Relaxed structures from a DFT study of SiH3I adsorbed on Ni/Si-terminated NiSi(111)

They can include metastable forms and reference structures, such as a clean host or a free molecule. Learned potentials proposed many of the starting structures, and made any amorphous part.

A slab (H3INi42Si49), relaxed in rev-vdW-DF2 with the first 51 atoms held:
95
Lattice="12.2077 0 0 -3.6401 9.4845 0 0 0 25" pbc="T T F"
Si 10.925 0.632 6
Si 5.643 3.794 6
Si 0.36 6.955 6
Ni 10.224 2.833 6.214
Ni 4.942 5.995 6.214
Ni -0.341 9.156 6.214
Si 5.426 0.475 6.349
Si 0.144 3.637 6.349
Si 7.069 6.798 6.349
Si 1.746 1.488 6.425
Si 8.671 4.65 6.425
Si 3.389 7.811 6.425
Ni 3.874 2.291 6.56
Ni -1.409 5.453 6.56
Ni 5.516 8.614 6.56
Si 8.455 1.331 6.774
Si 3.172 4.492 6.774
Si -2.11 7.654 6.774
Ni 6.365 2.25 7.511
Ni 1.083 5.412 7.511
Ni 8.008 8.573 7.511
Ni -0.119 1.743 7.78
Ni 6.806 4.905 7.78
Ni 1.523 8.066 7.78
Si 9.998 2.662 8.517
Si 4.716 5.824 8.517
Si -0.567 8.985 8.517
Ni 2.372 1.702 8.731
Ni 9.297 4.863 8.731
Ni 4.015 8.025 8.731
Si 6.102 0.357 8.942
Si 4.499 2.505 8.866
Si 0.82 3.518 8.942
Si -0.783 5.667 8.866
Si 7.745 6.68 8.942
Si 6.142 8.828 8.866
Ni 8.229 1.16 9.077
Ni 2.947 4.321 9.077
Ni -2.336 7.483 9.077
Si 0.603 0.2 9.291
Si 7.528 3.361 9.291
Si 2.246 6.522 9.291
Ni 10.721 1.119 10.028
Ni 5.438 4.28 10.028
Ni 0.156 7.441 10.028
Ni 4.236 0.612 10.296
Ni -1.046 3.773 10.296
Ni 5.879 6.934 10.296
Si 2.147 1.531 11.033
Si 9.072 4.692 11.033
Si 3.789 7.854 11.033
Ni 6.724 0.555 11.226
Ni 1.442 3.715 11.228
Ni 8.356 6.888 11.256
Si 8.86 1.351 11.409
Si 3.579 4.497 11.422
Si -1.706 7.662 11.416
Si 5.169 2.364 11.489
Si -0.109 5.524 11.49
Si 6.813 8.706 11.456
Ni 0.384 0.005 11.577
Ni 7.305 3.163 11.573
Ni 2.023 6.326 11.574
Si -0.317 2.226 11.796
Si 6.613 5.379 11.782
Si 1.327 8.546 11.796
Ni 9.768 3.135 12.545
Ni -0.793 9.457 12.537
Ni 4.469 6.292 12.552
Ni 4.933 8.947 12.828
Ni 3.287 2.608 12.862
Ni -1.987 5.768 12.86
Si 6.562 0.282 13.631
Si 1.274 3.452 13.634
Ni 5.728 2.516 13.716
Ni 0.434 5.68 13.722
Si 8.21 6.576 13.661
Ni 7.383 8.829 13.684
Si 0.946 0.037 13.935
Si 7.862 3.199 13.932
Si 2.566 6.348 13.945
Si 9.508 1.228 14.03
Ni -0.492 1.851 13.986
Si 4.215 4.39 14.042
Ni 6.422 5.013 13.975
Si -1.058 7.564 14.031
Ni 1.151 8.181 13.991
Si 5.847 7.237 14.137
Si 4.204 0.9 14.239
Si -1.084 4.057 14.247
I 4.608 7.62 16.905
H 7.823 7.119 17.008
H 6.539 5.03 17.3
Si 6.676 6.458 17.685
H 6.718 6.642 19.161

A slab (H3INi42Si49), relaxed in rev-vdW-DF2 with the first 51 atoms held:
95
Lattice="12.2077 0 0 -3.6401 9.4845 0 0 0 25" pbc="T T F"
Si 10.925 0.632 6
Si 5.643 3.794 6
Si 0.36 6.955 6
Ni 10.224 2.833 6.214
Ni 4.942 5.995 6.214
Ni -0.341 9.156 6.214
Si 5.426 0.475 6.349
Si 0.144 3.637 6.349
Si 7.069 6.798 6.349
Si 1.746 1.488 6.425
Si 8.671 4.65 6.425
Si 3.389 7.811 6.425
Ni 3.874 2.291 6.56
Ni -1.409 5.453 6.56
Ni 5.516 8.614 6.56
Si 8.455 1.331 6.774
Si 3.172 4.492 6.774
Si -2.11 7.654 6.774
Ni 6.365 2.25 7.511
Ni 1.083 5.412 7.511
Ni 8.008 8.573 7.511
Ni -0.119 1.743 7.78
Ni 6.806 4.905 7.78
Ni 1.523 8.066 7.78
Si 9.998 2.662 8.517
Si 4.716 5.824 8.517
Si -0.567 8.985 8.517
Ni 2.372 1.702 8.731
Ni 9.297 4.863 8.731
Ni 4.015 8.025 8.731
Si 6.102 0.357 8.942
Si 4.499 2.505 8.866
Si 0.82 3.518 8.942
Si -0.783 5.667 8.866
Si 7.745 6.68 8.942
Si 6.142 8.828 8.866
Ni 8.229 1.16 9.077
Ni 2.947 4.321 9.077
Ni -2.336 7.483 9.077
Si 0.603 0.2 9.291
Si 7.528 3.361 9.291
Si 2.246 6.522 9.291
Ni 10.721 1.119 10.028
Ni 5.438 4.28 10.028
Ni 0.156 7.441 10.028
Ni 4.236 0.612 10.296
Ni -1.046 3.773 10.296
Ni 5.879 6.934 10.296
Si 2.147 1.531 11.033
Si 9.072 4.692 11.033
Si 3.789 7.854 11.033
Ni 1.442 3.717 11.224
Ni 8.367 6.876 11.227
Ni 6.712 0.567 11.261
Si 8.86 1.338 11.417
Si 3.577 4.514 11.408
Si -1.704 7.658 11.422
Si 5.171 2.385 11.452
Si -0.113 5.525 11.49
Si 6.818 8.685 11.49
Ni 0.383 0.004 11.577
Ni 7.31 3.167 11.578
Ni 2.022 6.325 11.574
Si -0.314 2.224 11.797
Si 6.608 5.388 11.796
Si 1.331 8.539 11.778
Ni 9.775 3.134 12.535
Ni 4.486 6.297 12.547
Ni -0.815 9.452 12.557
Ni 3.292 2.625 12.822
Ni -1.995 5.768 12.862
Ni 4.939 8.928 12.86
Si 1.282 3.444 13.628
Si 8.201 6.615 13.634
Si 6.567 0.243 13.666
Ni 5.746 2.502 13.679
Ni 0.446 5.676 13.717
Ni 7.36 8.842 13.723
Si 7.876 3.201 13.934
Si 2.58 6.36 13.933
Si 0.924 0.027 13.953
Si 9.509 1.242 14.032
Ni -0.491 1.858 13.992
Si 4.226 4.388 14.028
Ni 6.434 5.012 13.986
Si -1.068 7.547 14.041
Ni 1.137 8.172 13.967
Si 4.209 0.915 14.128
Si -1.078 4.06 14.24
Si 5.842 7.217 14.249
I 3.07 1.352 16.884
H 6.187 0.421 16.961
H 5.948 2.874 17.154
Si 5.459 1.546 17.604
H 5.441 1.425 19.086

A slab (H3INi42Si49), relaxed in rev-vdW-DF2 with the first 51 atoms held:
95
Lattice="12.2077 0 0 -3.6401 9.4845 0 0 0 25" pbc="T T F"
Si 10.925 0.632 6
Si 5.643 3.794 6
Si 0.36 6.955 6
Ni 10.224 2.833 6.214
Ni 4.942 5.995 6.214
Ni -0.341 9.156 6.214
Si 5.426 0.475 6.349
Si 0.144 3.637 6.349
Si 7.069 6.798 6.349
Si 1.746 1.488 6.425
Si 8.671 4.65 6.425
Si 3.389 7.811 6.425
Ni 3.874 2.291 6.56
Ni -1.409 5.453 6.56
Ni 5.516 8.614 6.56
Si 8.455 1.331 6.774
Si 3.172 4.492 6.774
Si -2.11 7.654 6.774
Ni 6.365 2.25 7.511
Ni 1.083 5.412 7.511
Ni 8.008 8.573 7.511
Ni -0.119 1.743 7.78
Ni 6.806 4.905 7.78
Ni 1.523 8.066 7.78
Si 9.998 2.662 8.517
Si 4.716 5.824 8.517
Si -0.567 8.985 8.517
Ni 2.372 1.702 8.731
Ni 9.297 4.863 8.731
Ni 4.015 8.025 8.731
Si 6.102 0.357 8.942
Si 4.499 2.505 8.866
Si 0.82 3.518 8.942
Si -0.783 5.667 8.866
Si 7.745 6.68 8.942
Si 6.142 8.828 8.866
Ni 8.229 1.16 9.077
Ni 2.947 4.321 9.077
Ni -2.336 7.483 9.077
Si 0.603 0.2 9.291
Si 7.528 3.361 9.291
Si 2.246 6.522 9.291
Ni 10.721 1.119 10.028
Ni 5.438 4.28 10.028
Ni 0.156 7.441 10.028
Ni 4.236 0.612 10.296
Ni -1.046 3.773 10.296
Ni 5.879 6.934 10.296
Si 2.147 1.531 11.033
Si 9.072 4.692 11.033
Si 3.789 7.854 11.033
Ni 6.724 0.555 11.226
Ni 1.441 3.715 11.228
Ni 8.356 6.888 11.256
Si 8.86 1.351 11.409
Si 3.579 4.497 11.422
Si -1.706 7.662 11.416
Si 5.169 2.364 11.489
Si -0.109 5.524 11.49
Si 6.813 8.707 11.456
Ni 0.384 0.005 11.577
Ni 7.305 3.163 11.573
Ni 2.023 6.326 11.574
Si -0.318 2.226 11.796
Si 6.613 5.379 11.782
Si 1.327 8.546 11.797
Ni 9.768 3.135 12.546
Ni -0.793 9.457 12.537
Ni 4.469 6.292 12.553
Ni 4.933 8.947 12.828
Ni 3.287 2.609 12.862
Ni -1.987 5.768 12.86
Si 6.562 0.282 13.631
Si 1.274 3.452 13.635
Ni 5.728 2.516 13.716
Ni 0.434 5.681 13.722
Si 8.21 6.576 13.661
Ni 7.383 8.829 13.683
Si 0.946 0.038 13.935
Si 7.862 3.199 13.932
Si 2.566 6.348 13.945
Si 9.508 1.229 14.031
Ni -0.492 1.852 13.987
Si 4.215 4.39 14.042
Ni 6.422 5.014 13.975
Si -1.058 7.564 14.031
Ni 1.15 8.181 13.991
Si 5.847 7.237 14.136
Si 4.204 0.9 14.24
Si -1.084 4.057 14.247
I 4.613 7.622 16.905
H 7.829 7.126 16.997
H 6.55 5.037 17.307
Si 6.686 6.467 17.683
H 6.734 6.661 19.157

A slab (H3INi42Si49), relaxed in rev-vdW-DF2 with the first 51 atoms held:
95
Lattice="12.2077 0 0 -3.6401 9.4845 0 0 0 25" pbc="T T F"
Si 10.925 0.632 6
Si 5.643 3.794 6
Si 0.36 6.955 6
Ni 10.224 2.833 6.214
Ni 4.942 5.995 6.214
Ni -0.341 9.156 6.214
Si 5.426 0.475 6.349
Si 0.144 3.637 6.349
Si 7.069 6.798 6.349
Si 1.746 1.488 6.425
Si 8.671 4.65 6.425
Si 3.389 7.811 6.425
Ni 3.874 2.291 6.56
Ni -1.409 5.453 6.56
Ni 5.516 8.614 6.56
Si 8.455 1.331 6.774
Si 3.172 4.492 6.774
Si -2.11 7.654 6.774
Ni 6.365 2.25 7.511
Ni 1.083 5.412 7.511
Ni 8.008 8.573 7.511
Ni -0.119 1.743 7.78
Ni 6.806 4.905 7.78
Ni 1.523 8.066 7.78
Si 9.998 2.662 8.517
Si 4.716 5.824 8.517
Si -0.567 8.985 8.517
Ni 2.372 1.702 8.731
Ni 9.297 4.863 8.731
Ni 4.015 8.025 8.731
Si 6.102 0.357 8.942
Si 4.499 2.505 8.866
Si 0.82 3.518 8.942
Si -0.783 5.667 8.866
Si 7.745 6.68 8.942
Si 6.142 8.828 8.866
Ni 8.229 1.16 9.077
Ni 2.947 4.321 9.077
Ni -2.336 7.483 9.077
Si 0.603 0.2 9.291
Si 7.528 3.361 9.291
Si 2.246 6.522 9.291
Ni 10.721 1.119 10.028
Ni 5.438 4.28 10.028
Ni 0.156 7.441 10.028
Ni 4.236 0.612 10.296
Ni -1.046 3.773 10.296
Ni 5.879 6.934 10.296
Si 2.147 1.531 11.033
Si 9.072 4.692 11.033
Si 3.789 7.854 11.033
Ni 1.442 3.717 11.223
Ni 8.367 6.876 11.227
Ni 6.712 0.567 11.261
Si 8.859 1.339 11.417
Si 3.577 4.514 11.407
Si -1.703 7.658 11.422
Si 5.171 2.385 11.452
Si -0.113 5.525 11.49
Si 6.818 8.685 11.49
Ni 0.383 0.004 11.578
Ni 7.31 3.168 11.578
Ni 2.022 6.325 11.574
Si -0.314 2.224 11.797
Si 6.608 5.389 11.796
Si 1.331 8.539 11.778
Ni 9.775 3.134 12.535
Ni 4.486 6.297 12.546
Ni -0.815 9.453 12.557
Ni 3.292 2.625 12.821
Ni -1.995 5.768 12.862
Ni 4.939 8.929 12.86
Si 1.282 3.444 13.628
Si 8.201 6.615 13.634
Si 6.567 0.243 13.667
Ni 5.746 2.502 13.679
Ni 0.446 5.676 13.717
Ni 7.36 8.842 13.722
Si 7.876 3.201 13.934
Si 2.58 6.361 13.933
Si 0.924 0.028 13.953
Si 9.509 1.242 14.032
Ni -0.491 1.858 13.992
Si 4.226 4.388 14.027
Ni 6.434 5.012 13.986
Si -1.068 7.547 14.041
Ni 1.137 8.172 13.968
Si 4.209 0.916 14.129
Si -1.079 4.06 14.241
Si 5.842 7.218 14.249
I 3.061 1.355 16.881
H 6.202 0.511 16.973
H 5.894 2.958 17.143
Si 5.442 1.622 17.604
H 5.424 1.514 19.087

A slab (H3INi42Si49), relaxed in rev-vdW-DF2 with the first 51 atoms held:
95
Lattice="12.2077 0 0 -3.6401 9.4845 0 0 0 25" pbc="T T F"
Si 10.925 0.632 6
Si 5.643 3.794 6
Si 0.36 6.955 6
Ni 10.224 2.833 6.214
Ni 4.942 5.995 6.214
Ni -0.341 9.156 6.214
Si 5.426 0.475 6.349
Si 0.144 3.637 6.349
Si 7.069 6.798 6.349
Si 1.746 1.488 6.425
Si 8.671 4.65 6.425
Si 3.389 7.811 6.425
Ni 3.874 2.291 6.56
Ni -1.409 5.453 6.56
Ni 5.516 8.614 6.56
Si 8.455 1.331 6.774
Si 3.172 4.492 6.774
Si -2.11 7.654 6.774
Ni 6.365 2.25 7.511
Ni 1.083 5.412 7.511
Ni 8.008 8.573 7.511
Ni -0.119 1.743 7.78
Ni 6.806 4.905 7.78
Ni 1.523 8.066 7.78
Si 9.998 2.662 8.517
Si 4.716 5.824 8.517
Si -0.567 8.985 8.517
Ni 2.372 1.702 8.731
Ni 9.297 4.863 8.731
Ni 4.015 8.025 8.731
Si 6.102 0.357 8.942
Si 4.499 2.505 8.866
Si 0.82 3.518 8.942
Si -0.783 5.667 8.866
Si 7.745 6.68 8.942
Si 6.142 8.828 8.866
Ni 8.229 1.16 9.077
Ni 2.947 4.321 9.077
Ni -2.336 7.483 9.077
Si 0.603 0.2 9.291
Si 7.528 3.361 9.291
Si 2.246 6.522 9.291
Ni 10.721 1.119 10.028
Ni 5.438 4.28 10.028
Ni 0.156 7.441 10.028
Ni 4.236 0.612 10.296
Ni -1.046 3.773 10.296
Ni 5.879 6.934 10.296
Si 2.147 1.531 11.033
Si 9.072 4.692 11.033
Si 3.789 7.854 11.033
Ni 6.726 0.553 11.22
Ni 1.442 3.716 11.228
Ni 8.355 6.888 11.257
Si 8.86 1.349 11.413
Si 3.579 4.5 11.419
Si -1.706 7.662 11.416
Si 5.171 2.364 11.488
Si -0.108 5.524 11.489
Si 6.811 8.705 11.464
Ni 0.384 0.005 11.576
Ni 7.305 3.164 11.574
Ni 2.023 6.327 11.574
Si -0.317 2.226 11.795
Si 6.614 5.379 11.781
Si 1.326 8.546 11.794
Ni 9.77 3.136 12.544
Ni -0.793 9.458 12.536
Ni 4.47 6.294 12.555
Ni 4.931 8.948 12.848
Ni 3.286 2.609 12.857
Ni -1.987 5.768 12.859
Si 6.551 0.286 13.616
Si 1.277 3.454 13.634
Ni 5.723 2.518 13.715
Ni 0.436 5.683 13.723
Si 8.213 6.575 13.668
Ni 7.385 8.832 13.691
Si 0.949 0.04 13.934
Si 7.86 3.191 13.934
Si 2.568 6.356 13.947
Si 9.511 1.236 14.035
Ni -0.489 1.855 13.986
Si 4.214 4.389 14.035
Ni 6.423 5.01 13.972
Si -1.059 7.564 14.028
Ni 1.147 8.184 13.989
Si 5.858 7.232 14.14
Si 4.195 0.905 14.243
Si -1.082 4.058 14.243
H 7.208 0.722 16.431
I 4.762 7.237 16.985
H 1.843 8.661 17.304
Si 3.233 9.165 17.438
H 7.176 0.134 18.823
